Relaxed structures: P63/mmc TaS2(0001) on P-1 Ca2V2O7(001)

10 cells of TaS2(0001) on 2 of Ca2V2O7(001), with [1-210] along [100]; the film is strained by +0.1% and −4.6% in the plane and +2.0% along its normal. The learned potential PET-MAD placed the film on the substrate, for up to three pairs of terminations. DFT then relaxed up to 6 Å on each side of the interface, with the rest of the substrate held and the rest of the film rigid, and the same atoms of each slab alone.

The interface (24 Ca, 84 O, 40 S, 20 Ta and 24 V atoms), relaxed in r2SCAN+rVV10:
192
Lattice="6.6486 0 0 1.6758 13.7286 0 0 0 43.2" pbc="T T F"
O 3.569 1.613 6.941
O 4.407 8.477 6.941
O 0.519 1.818 7.468
O 1.357 8.683 7.468
O 5.007 3.964 7.551
O 5.845 10.828 7.551
O 6.789 6.246 7.718
O 7.627 13.11 7.718
Ca 4.532 6.264 7.779
Ca 5.37 13.128 7.779
V 4.084 2.631 8.136
Ca 0.667 4.024 8.12
V 4.922 9.496 8.136
Ca 1.504 10.888 8.12
V 6.723 0.667 8.523
V 7.561 7.531 8.523
O 2.492 6.526 8.753
O 3.33 13.39 8.753
O 2.723 3.261 8.977
O 3.561 10.125 8.977
O 5.067 1.524 9.151
O 5.905 8.388 9.151
O 4.552 5.775 10.044
O 5.39 12.639 10.044
O 6.795 4.028 10.324
O 7.633 10.892 10.324
O 0.489 0.94 10.384
O 1.327 7.804 10.384
V 2.813 6.795 10.58
V 3.651 13.659 10.58
V 5.509 4.818 11.11
V 6.347 11.682 11.11
O 2.939 1.102 11.29
Ca 2.18 3.286 11.272
O 3.777 7.967 11.29
Ca 3.018 10.15 11.272
Ca 5.206 1.323 11.648
O 2.341 5.623 11.65
Ca 6.044 8.187 11.648
O 3.179 12.488 11.65
O 4.545 3.616 11.886
O 5.383 10.48 11.886
O 6.145 5.851 12.277
O 6.983 12.716 12.277
O 0.357 1.449 13.247
O 1.195 8.313 13.247
O 1.939 3.68 13.646
O 2.777 10.544 13.646
O 4.129 1.684 13.833
Ca 1.303 5.969 13.832
O 4.967 8.548 13.833
Ca 2.141 12.833 13.832
Ca 4.337 4.003 14.246
O 3.559 6.172 14.246
Ca 5.175 10.867 14.246
O 4.397 13.037 14.246
V 0.982 2.476 14.442
V 1.82 9.341 14.442
V 3.64 0.539 14.931
V 4.478 7.403 14.931
O 6.014 6.369 15.082
O 6.852 13.233 15.082
O 6.347 3.243 15.259
O 7.185 10.107 15.259
O 1.978 1.535 15.516
O 2.816 8.399 15.516
O 1.446 5.657 16.289
O 2.284 12.521 16.289
O 3.726 3.948 16.545
O 4.564 10.812 16.545
O 4.059 0.823 16.723
O 4.897 7.687 16.723
V 6.433 6.652 16.873
V 7.271 13.517 16.873
V 2.442 4.715 17.362
V 3.28 11.579 17.362
O 6.514 1.019 17.559
Ca 5.736 3.188 17.558
O 7.352 7.883 17.559
Ca 6.574 10.052 17.558
Ca 2.121 1.222 17.973
O 5.944 5.507 17.971
Ca 2.959 8.086 17.973
O 6.782 12.372 17.971
O 1.485 3.511 18.158
O 2.323 10.375 18.158
O 3.067 5.742 18.557
O 3.905 12.607 18.557
O 3.928 1.34 19.527
O 4.766 8.204 19.527
O 5.52 3.571 19.914
O 6.362 10.44 19.909
O 1.077 1.584 20.148
Ca 4.855 5.867 20.124
O 1.91 8.445 20.139
Ca 5.71 12.733 20.131
Ca 1.267 3.943 20.509
O 7.109 6.105 20.499
Ca 2.106 10.795 20.505
O 7.974 12.968 20.51
V 4.565 2.368 20.702
V 5.401 9.239 20.696
V 0.599 0.424 21.225
V 1.42 7.283 21.212
O 2.888 6.23 21.383
O 3.76 13.114 21.398
O 3.273 3.139 21.493
O 4.116 10.019 21.489
O 5.531 1.418 21.783
O 6.359 8.288 21.776
O 4.953 5.598 22.52
O 5.837 12.469 22.549
O 0.677 3.893 22.766
O 1.545 10.754 22.763
O 0.987 0.714 23.046
O 1.799 7.567 23.027
V 3.346 6.507 23.213
V 4.215 13.378 23.225
V 5.959 4.568 23.558
V 6.844 11.431 23.578
Ca 2.707 3.111 23.705
Ca 3.577 9.995 23.71
O 3.379 0.901 24.01
O 4.184 7.767 23.995
Ca 5.622 1.017 24.091
Ca 6.438 7.876 24.074
O 5.026 3.283 24.213
O 5.91 10.141 24.228
O 2.878 5.361 24.272
O 3.771 12.228 24.289
O 6.474 5.642 24.712
O 7.407 12.479 24.738
S 2.539 7.584 27.047
S 4.192 10.337 27.029
S 7.531 10.337 27.039
S 2.532 2.119 27.061
S 5.871 2.094 27.065
S 0.902 4.846 27.098
S 4.219 4.856 27.064
S 5.871 7.596 27.079
S 2.543 13.107 27.059
S 5.851 13.11 27.054
Ta 2.526 0.246 28.646
Ta 4.212 3.017 28.634
Ta 4.189 8.499 28.628
Ta 7.551 8.508 28.643
Ta 2.536 11.253 28.616
Ta 5.869 11.26 28.6
Ta 5.844 0.224 28.651
Ta 0.864 3.014 28.662
Ta 2.556 5.74 28.65
Ta 5.871 5.721 28.653
S 2.544 2.108 30.204
S 5.856 2.094 30.211
S 4.21 4.846 30.231
S 0.89 4.858 30.24
S 2.548 7.602 30.216
S 5.866 7.607 30.195
S 4.207 10.353 30.176
S 7.521 10.356 30.193
S 2.545 13.084 30.223
S 5.86 13.079 30.221
S 0.879 1.235 33.166
S 4.204 1.235 33.166
S 2.544 3.981 33.166
S 5.869 3.981 33.166
S 0.885 6.726 33.166
S 4.209 6.726 33.166
S 2.55 9.472 33.166
S 5.874 9.472 33.166
S 4.215 12.218 33.166
S 7.539 12.218 33.166
Ta 2.539 0.337 34.736
Ta 5.864 0.337 34.736
Ta 0.88 3.083 34.736
Ta 4.204 3.083 34.736
Ta 2.545 5.829 34.736
Ta 5.869 5.829 34.736
Ta 4.21 8.574 34.736
Ta 7.534 8.574 34.736
Ta 2.55 11.32 34.736
Ta 5.874 11.32 34.736
S 0.879 1.235 36.318
S 4.203 1.235 36.318
S 2.544 3.981 36.318
S 5.868 3.981 36.318
S 0.885 6.727 36.318
S 4.209 6.727 36.318
S 2.55 9.473 36.318
S 5.874 9.473 36.318
S 4.214 12.218 36.318
S 7.539 12.218 36.318

The strained slab of P63/mmc TaS2(0001) alone (40 S and 20 Ta atoms), relaxed in r2SCAN+rVV10:
60
Lattice="6.6486 0 0 1.6758 13.7286 0 0 0 22.4" pbc="T T F"
S 2.53 2.129 6.561
S 5.854 2.129 6.561
S 0.87 4.875 6.561
S 4.194 4.875 6.561
S 2.535 7.62 6.561
S 5.859 7.621 6.561
S 4.2 10.366 6.561
S 7.524 10.366 6.561
S 2.54 13.112 6.561
S 5.865 13.112 6.561
Ta 2.529 0.281 8.143
Ta 5.853 0.281 8.144
Ta 0.87 3.027 8.143
Ta 4.194 3.027 8.143
Ta 2.535 5.773 8.143
Ta 5.859 5.773 8.143
Ta 4.199 8.518 8.143
Ta 7.524 8.519 8.143
Ta 2.541 11.264 8.143
Ta 5.864 11.264 8.143
S 2.533 2.133 9.714
S 5.858 2.134 9.714
S 0.874 4.879 9.714
S 4.198 4.879 9.714
S 2.539 7.625 9.715
S 5.863 7.625 9.715
S 4.204 10.37 9.715
S 7.528 10.371 9.714
S 2.544 13.116 9.715
S 5.868 13.116 9.715
S 0.871 1.226 12.688
S 4.195 1.226 12.688
S 2.536 3.972 12.688
S 5.86 3.972 12.688
S 0.876 6.718 12.688
S 4.2 6.718 12.688
S 2.541 9.463 12.688
S 5.865 9.463 12.688
S 4.206 12.209 12.688
S 7.53 12.209 12.688
Ta 2.53 0.328 14.258
Ta 5.855 0.328 14.258
Ta 0.871 3.074 14.258
Ta 4.195 3.074 14.258
Ta 2.536 5.82 14.258
Ta 5.86 5.82 14.258
Ta 4.201 8.566 14.258
Ta 7.525 8.566 14.258
Ta 2.541 11.311 14.258
Ta 5.866 11.311 14.258
S 0.87 1.227 15.839
S 4.195 1.227 15.839
S 2.535 3.973 15.839
S 5.86 3.973 15.839
S 0.876 6.718 15.839
S 4.2 6.718 15.839
S 2.541 9.464 15.839
S 5.865 9.464 15.839
S 4.206 12.21 15.839
S 7.53 12.21 15.839

The interface (24 Ca, 84 O, 40 S, 20 Ta and 24 V atoms), relaxed in r2SCAN+rVV10:
192
Lattice="6.6486 0 0 1.6758 13.7286 0 0 0 44.8" pbc="T T F"
O 1.337 0.09 7.201
O 2.175 6.955 7.201
O 4.579 5.498 7.883
O 5.417 12.363 7.883
V 3.209 6.657 8.387
V 4.047 13.521 8.387
O 6.662 3.547 8.642
O 7.5 10.411 8.642
O 3.062 1.297 8.95
O 3.9 8.162 8.95
V 5.536 4.713 9.119
V 6.374 11.577 9.119
Ca 2.183 3.4 9.38
Ca 3.021 10.264 9.38
O 2.379 5.762 9.586
O 3.217 12.626 9.586
Ca 5.218 1.491 9.694
Ca 6.056 8.355 9.694
O 4.451 3.724 10.021
O 5.289 10.588 10.021
O 6.191 5.923 10.11
O 7.029 12.787 10.11
O 0.417 1.528 11.169
O 1.255 8.392 11.169
O 1.947 3.742 11.693
Ca 1.336 6.041 11.685
O 2.784 10.606 11.693
Ca 2.174 12.906 11.685
O 4.137 1.696 11.791
O 4.975 8.561 11.791
O 3.569 6.208 12.225
O 4.407 13.072 12.225
Ca 4.319 4.03 12.3
Ca 5.157 10.894 12.3
V 0.998 2.507 12.43
V 1.836 9.371 12.43
V 3.663 0.553 12.892
V 4.501 7.418 12.892
O 6.032 6.394 13.037
O 6.87 13.258 13.037
O 6.347 3.243 13.232
O 7.185 10.107 13.232
O 1.978 1.535 13.488
O 2.816 8.399 13.488
O 1.446 5.657 14.261
O 2.284 12.521 14.261
O 3.726 3.948 14.518
O 4.564 10.812 14.518
O 4.059 0.823 14.695
O 4.897 7.687 14.695
V 6.433 6.652 14.846
V 7.271 13.517 14.846
V 2.442 4.715 15.335
V 3.28 11.579 15.335
O 6.514 1.019 15.531
Ca 5.736 3.188 15.53
O 7.352 7.883 15.531
Ca 6.574 10.052 15.53
Ca 2.121 1.222 15.945
O 5.944 5.507 15.944
Ca 2.959 8.086 15.945
O 6.782 12.372 15.944
O 1.485 3.511 16.131
O 2.323 10.375 16.131
O 3.067 5.742 16.53
O 3.905 12.607 16.53
O 3.928 1.34 17.5
O 4.766 8.204 17.5
O 5.51 3.571 17.899
O 6.347 10.436 17.899
O 1.051 1.575 18.086
Ca 4.874 5.86 18.084
O 1.889 8.439 18.086
Ca 5.712 12.725 18.084
Ca 1.259 3.894 18.5
O 7.129 6.063 18.499
Ca 2.097 10.759 18.5
O 7.967 12.928 18.499
V 4.552 2.367 18.695
V 5.39 9.232 18.695
V 0.561 0.43 19.184
V 1.399 7.294 19.184
O 2.935 6.26 19.335
O 3.773 13.124 19.335
O 3.269 3.134 19.512
O 4.106 9.998 19.512
O 5.548 1.426 19.769
O 6.386 8.29 19.769
O 5.016 5.548 20.542
O 5.854 12.412 20.542
O 0.654 3.876 20.794
O 1.494 10.743 20.782
O 0.962 0.717 20.973
O 1.809 7.582 20.972
V 3.337 6.543 21.13
V 4.165 13.408 21.127
V 6.008 4.604 21.61
V 6.839 11.458 21.595
O 3.428 0.91 21.751
Ca 2.666 3.082 21.785
O 4.271 7.77 21.764
Ca 3.503 9.939 21.758
Ca 5.684 1.067 22.225
O 2.849 5.423 22.245
Ca 6.528 7.936 22.223
O 3.667 12.281 22.226
O 5.888 10.219 22.319
O 5.056 3.373 22.357
O 6.598 5.591 22.863
O 7.399 12.428 22.881
O 1.719 8.065 23.829
O 0.881 1.149 23.861
O 2.456 3.456 24.107
O 3.389 10.293 24.05
O 4.54 1.366 24.186
O 5.424 8.24 24.23
Ca 1.692 5.749 24.433
Ca 2.469 12.512 24.454
Ca 5.707 10.594 24.62
Ca 4.81 3.671 24.669
O 4.747 12.679 24.811
O 3.991 5.835 24.871
V 2.401 9.179 24.916
V 1.519 2.273 24.958
V 3.978 0.294 25.356
V 4.903 7.177 25.419
O 7.844 10.21 25.501
O 6.907 3.172 25.6
O 6.324 6.534 25.991
O 3.474 8.33 26.038
O 7.033 13.38 26.002
O 2.655 1.442 26.069
S 4.868 2.087 28.52
S 3.194 4.82 28.501
S 6.525 4.814 28.513
S 1.543 7.569 28.479
S 4.863 7.576 28.537
S 3.216 10.345 28.489
S 6.521 10.346 28.5
S 4.872 13.087 28.519
S 1.51 2.108 28.598
S 8.218 13.089 28.57
Ta 1.563 0.246 30.143
Ta 4.843 0.248 30.109
Ta 3.226 2.973 30.116
Ta 6.484 3.004 30.146
Ta 1.517 5.734 30.071
Ta 4.875 5.702 30.085
Ta 3.159 8.501 30.073
Ta 6.572 8.489 30.07
Ta 1.561 11.201 30.092
Ta 4.856 11.24 30.093
S 4.864 7.592 31.618
S 1.533 2.107 31.705
S 4.853 2.079 31.71
S 3.189 4.853 31.65
S 6.53 4.862 31.691
S 1.545 7.574 31.66
S 3.218 10.325 31.667
S 6.527 10.326 31.653
S 4.889 13.058 31.698
S 8.194 13.066 31.675
S 3.144 1.282 34.65
S 6.469 1.282 34.65
S 1.485 4.028 34.65
S 4.809 4.028 34.65
S 3.15 6.774 34.65
S 6.474 6.774 34.65
S 1.491 9.52 34.65
S 4.815 9.52 34.65
S 3.155 12.265 34.65
S 6.48 12.265 34.65
Ta 1.48 0.385 36.219
Ta 4.804 0.385 36.219
Ta 3.145 3.13 36.219
Ta 6.469 3.13 36.219
Ta 1.486 5.876 36.219
Ta 4.81 5.876 36.219
Ta 3.15 8.622 36.219
Ta 6.475 8.622 36.219
Ta 1.491 11.368 36.219
Ta 4.815 11.368 36.219
S 3.144 1.283 37.801
S 6.469 1.283 37.801
S 1.485 4.029 37.801
S 4.809 4.029 37.801
S 3.15 6.774 37.801
S 6.474 6.774 37.801
S 1.49 9.52 37.801
S 4.815 9.52 37.801
S 3.155 12.266 37.801
S 6.479 12.266 37.801
